Relaxed structures: Lu3CuO6

A uniaxial stress strained Lu3CuO6 along [100]. Positive strain is tensile. Indices refer to the conventional cell of the ordered crystal (P-1). The atoms and the rest of the lattice relaxed, so that the only stress is the imposed one.

Lu3CuO6 (P-1), relaxed in PBEsol:
{"group": "P-1", "cell": {"a": 3.451, "b": 5.296, "c": 6.749, "alpha": 90.29, "beta": 102.21, "gamma": 91.94}, "sites": [["Cu", "1b", 0, 0, 0.5], ["Lu", "1a", 0, 0, 0], ["Lu", "2i", 0.3908, 0.4657, 0.7312], ["O", "2i", 0.128, 0.8098, 0.2967], ["O", "2i", 0.1545, 0.3029, 0.3929], ["O", "2i", 0.4742, 0.7419, 0.9738]]}

Lu3CuO6 (P-1), relaxed in r2SCAN:
{"group": "P-1", "cell": {"a": 3.459, "b": 5.314, "c": 6.786, "alpha": 90.28, "beta": 102.16, "gamma": 91.86}, "sites": [["Cu", "1b", 0, 0, 0.5], ["Lu", "1a", 0, 0, 0], ["Lu", "2i", 0.3912, 0.4658, 0.7313], ["O", "2i", 0.1254, 0.8111, 0.2967], ["O", "2i", 0.1551, 0.3019, 0.3939], ["O", "2i", 0.4742, 0.7417, 0.9729]]}

Lu3CuO6 (P-1), relaxed in r2SCAN+D4:
{"group": "P-1", "cell": {"a": 3.45, "b": 5.305, "c": 6.769, "alpha": 90.28, "beta": 102.22, "gamma": 91.88}, "sites": [["Cu", "1b", 0, 0, 0.5], ["Lu", "1a", 0, 0, 0], ["Lu", "2i", 0.391, 0.4658, 0.7313], ["O", "2i", 0.1267, 0.811, 0.297], ["O", "2i", 0.1553, 0.3018, 0.3936], ["O", "2i", 0.4741, 0.7417, 0.973]]}

Lu3CuO6 (P-1), +1% uniaxial strain along [100], relaxed in HSE06:
{"group": "P-1", "cell": {"a": 3.507, "b": 5.311, "c": 6.777, "alpha": 90.37, "beta": 102.24, "gamma": 91.73}, "sites": [["Cu", "1b", 0, 0, 0.5], ["Lu", "1a", 0, 0, 0], ["Lu", "2i", 0.3912, 0.4663, 0.7314], ["O", "2i", 0.1205, 0.8099, 0.298], ["O", "2i", 0.1536, 0.2987, 0.3937], ["O", "2i", 0.4756, 0.7426, 0.9738]]}

Lu3CuO6 (P-1), +1% uniaxial strain along [100], relaxed in PBEsol:
{"group": "P-1", "cell": {"a": 3.486, "b": 5.287, "c": 6.721, "alpha": 90.38, "beta": 102.41, "gamma": 91.87}, "sites": [["Cu", "1b", 0, 0, 0.5], ["Lu", "1a", 0, 0, 0], ["Lu", "2i", 0.3901, 0.4659, 0.731], ["O", "2i", 0.1278, 0.8076, 0.2972], ["O", "2i", 0.1541, 0.3021, 0.3915], ["O", "2i", 0.4752, 0.743, 0.9744]]}

Lu3CuO6 (P-1), +1% uniaxial strain along [100], relaxed in r2SCAN:
{"group": "P-1", "cell": {"a": 3.493, "b": 5.306, "c": 6.758, "alpha": 90.37, "beta": 102.35, "gamma": 91.8}, "sites": [["Cu", "1b", 0, 0, 0.5], ["Lu", "1a", 0, 0, 0], ["Lu", "2i", 0.3905, 0.4659, 0.7312], ["O", "2i", 0.1252, 0.809, 0.2972], ["O", "2i", 0.1547, 0.3012, 0.3926], ["O", "2i", 0.4751, 0.7427, 0.9735]]}

Lu3CuO6 (P-1), +1% uniaxial strain along [100], relaxed in r2SCAN+D4:
{"group": "P-1", "cell": {"a": 3.484, "b": 5.297, "c": 6.741, "alpha": 90.36, "beta": 102.41, "gamma": 91.82}, "sites": [["Cu", "1b", 0, 0, 0.5], ["Lu", "1a", 0, 0, 0], ["Lu", "2i", 0.3903, 0.4659, 0.7311], ["O", "2i", 0.1265, 0.8089, 0.2975], ["O", "2i", 0.1549, 0.301, 0.3923], ["O", "2i", 0.4751, 0.7427, 0.9736]]}

Lu3CuO6 (P-1), +2% uniaxial strain along [100], relaxed in HSE06:
{"group": "P-1", "cell": {"a": 3.542, "b": 5.304, "c": 6.749, "alpha": 90.45, "beta": 102.45, "gamma": 91.67}, "sites": [["Cu", "1b", 0, 0, 0.5], ["Lu", "1a", 0, 0, 0], ["Lu", "2i", 0.3904, 0.4664, 0.7312], ["O", "2i", 0.1203, 0.8078, 0.2984], ["O", "2i", 0.1532, 0.2979, 0.3925], ["O", "2i", 0.4764, 0.7435, 0.9744]]}

Lu3CuO6 (P-1), +2% uniaxial strain along [100], relaxed in PBEsol:
{"group": "P-1", "cell": {"a": 3.52, "b": 5.278, "c": 6.691, "alpha": 90.49, "beta": 102.61, "gamma": 91.8}, "sites": [["Cu", "1b", 0, 0, 0.5], ["Lu", "1a", 0, 0, 0], ["Lu", "2i", 0.3893, 0.4661, 0.7308], ["O", "2i", 0.1276, 0.8053, 0.2978], ["O", "2i", 0.1535, 0.3012, 0.39], ["O", "2i", 0.4763, 0.744, 0.9751]]}

Lu3CuO6 (P-1), +2% uniaxial strain along [100], relaxed in r2SCAN:
{"group": "P-1", "cell": {"a": 3.528, "b": 5.298, "c": 6.729, "alpha": 90.47, "beta": 102.55, "gamma": 91.74}, "sites": [["Cu", "1b", 0, 0, 0.5], ["Lu", "1a", 0, 0, 0], ["Lu", "2i", 0.3898, 0.466, 0.731], ["O", "2i", 0.1251, 0.8068, 0.2976], ["O", "2i", 0.1542, 0.3003, 0.3913], ["O", "2i", 0.476, 0.7437, 0.9742]]}

Lu3CuO6 (P-1), +2% uniaxial strain along [100], relaxed in r2SCAN+D4:
{"group": "P-1", "cell": {"a": 3.519, "b": 5.289, "c": 6.712, "alpha": 90.46, "beta": 102.61, "gamma": 91.75}, "sites": [["Cu", "1b", 0, 0, 0.5], ["Lu", "1a", 0, 0, 0], ["Lu", "2i", 0.3896, 0.4661, 0.7309], ["O", "2i", 0.1263, 0.8066, 0.298], ["O", "2i", 0.1545, 0.3001, 0.3909], ["O", "2i", 0.4761, 0.7437, 0.9743]]}

Lu3CuO6 (P-1), +3% uniaxial strain along [100], relaxed in HSE06:
{"group": "P-1", "cell": {"a": 3.577, "b": 5.297, "c": 6.719, "alpha": 90.55, "beta": 102.66, "gamma": 91.61}, "sites": [["Cu", "1b", 0, 0, 0.5], ["Lu", "1a", 0, 0, 0], ["Lu", "2i", 0.3895, 0.4665, 0.731], ["O", "2i", 0.1202, 0.8057, 0.2989], ["O", "2i", 0.1528, 0.2969, 0.3912], ["O", "2i", 0.4772, 0.7445, 0.975]]}

Lu3CuO6 (P-1), +3% uniaxial strain along [100], relaxed in PBEsol:
{"group": "P-1", "cell": {"a": 3.555, "b": 5.271, "c": 6.66, "alpha": 90.61, "beta": 102.82, "gamma": 91.73}, "sites": [["Cu", "1b", 0, 0, 0.5], ["Lu", "1a", 0, 0, 0], ["Lu", "2i", 0.3885, 0.4663, 0.7306], ["O", "2i", 0.1276, 0.8029, 0.2983], ["O", "2i", 0.1529, 0.3001, 0.3884], ["O", "2i", 0.4774, 0.7451, 0.9759]]}

Lu3CuO6 (P-1), +3% uniaxial strain along [100], relaxed in r2SCAN:
{"group": "P-1", "cell": {"a": 3.563, "b": 5.29, "c": 6.699, "alpha": 90.58, "beta": 102.76, "gamma": 91.67}, "sites": [["Cu", "1b", 0, 0, 0.5], ["Lu", "1a", 0, 0, 0], ["Lu", "2i", 0.3891, 0.4661, 0.7308], ["O", "2i", 0.125, 0.8045, 0.2982], ["O", "2i", 0.1537, 0.2993, 0.3898], ["O", "2i", 0.477, 0.7447, 0.9749]]}

Lu3CuO6 (P-1), +3% uniaxial strain along [100], relaxed in r2SCAN+D4:
{"group": "P-1", "cell": {"a": 3.553, "b": 5.281, "c": 6.681, "alpha": 90.57, "beta": 102.82, "gamma": 91.68}, "sites": [["Cu", "1b", 0, 0, 0.5], ["Lu", "1a", 0, 0, 0], ["Lu", "2i", 0.3888, 0.4662, 0.7307], ["O", "2i", 0.1263, 0.8043, 0.2985], ["O", "2i", 0.1539, 0.2991, 0.3894], ["O", "2i", 0.4771, 0.7447, 0.975]]}

Lu3CuO6 (P-1), +3% uniaxial strain along [100], other dimensions held, relaxed in HSE06:
{"group": "P-1", "cell": {"a": 3.577, "b": 5.32, "c": 6.813, "alpha": 90.27, "beta": 102.4, "gamma": 91.85}, "sites": [["Cu", "1b", 0, 0, 0.5], ["Lu", "1a", 0, 0, 0], ["Lu", "2i", 0.3911, 0.4663, 0.7316], ["O", "2i", 0.1152, 0.8092, 0.2974], ["O", "2i", 0.1529, 0.2995, 0.3942], ["O", "2i", 0.4745, 0.7436, 0.9738]]}

Lu3CuO6 (P-1), +3% uniaxial strain along [100], other dimensions held, relaxed in PBEsol:
{"group": "P-1", "cell": {"a": 3.555, "b": 5.296, "c": 6.758, "alpha": 90.27, "beta": 102.57, "gamma": 92.0}, "sites": [["Cu", "1b", 0, 0, 0.5], ["Lu", "1a", 0, 0, 0], ["Lu", "2i", 0.3906, 0.466, 0.7313], ["O", "2i", 0.1227, 0.8067, 0.2967], ["O", "2i", 0.1527, 0.3031, 0.3918], ["O", "2i", 0.4744, 0.744, 0.9744]]}

Lu3CuO6 (P-1), +3% uniaxial strain along [100], other dimensions held, relaxed in r2SCAN:
{"group": "P-1", "cell": {"a": 3.562, "b": 5.315, "c": 6.795, "alpha": 90.26, "beta": 102.51, "gamma": 91.92}, "sites": [["Cu", "1b", 0, 0, 0.5], ["Lu", "1a", 0, 0, 0], ["Lu", "2i", 0.3909, 0.4659, 0.7314], ["O", "2i", 0.1202, 0.8081, 0.2966], ["O", "2i", 0.1537, 0.3021, 0.3931], ["O", "2i", 0.4742, 0.7438, 0.9735]]}

Lu3CuO6 (P-1), +3% uniaxial strain along [100], other dimensions held, relaxed in r2SCAN+D4:
{"group": "P-1", "cell": {"a": 3.553, "b": 5.305, "c": 6.778, "alpha": 90.25, "beta": 102.57, "gamma": 91.94}, "sites": [["Cu", "1b", 0, 0, 0.5], ["Lu", "1a", 0, 0, 0], ["Lu", "2i", 0.3908, 0.466, 0.7313], ["O", "2i", 0.1216, 0.8079, 0.2969], ["O", "2i", 0.1539, 0.3019, 0.3927], ["O", "2i", 0.4742, 0.7438, 0.9736]]}
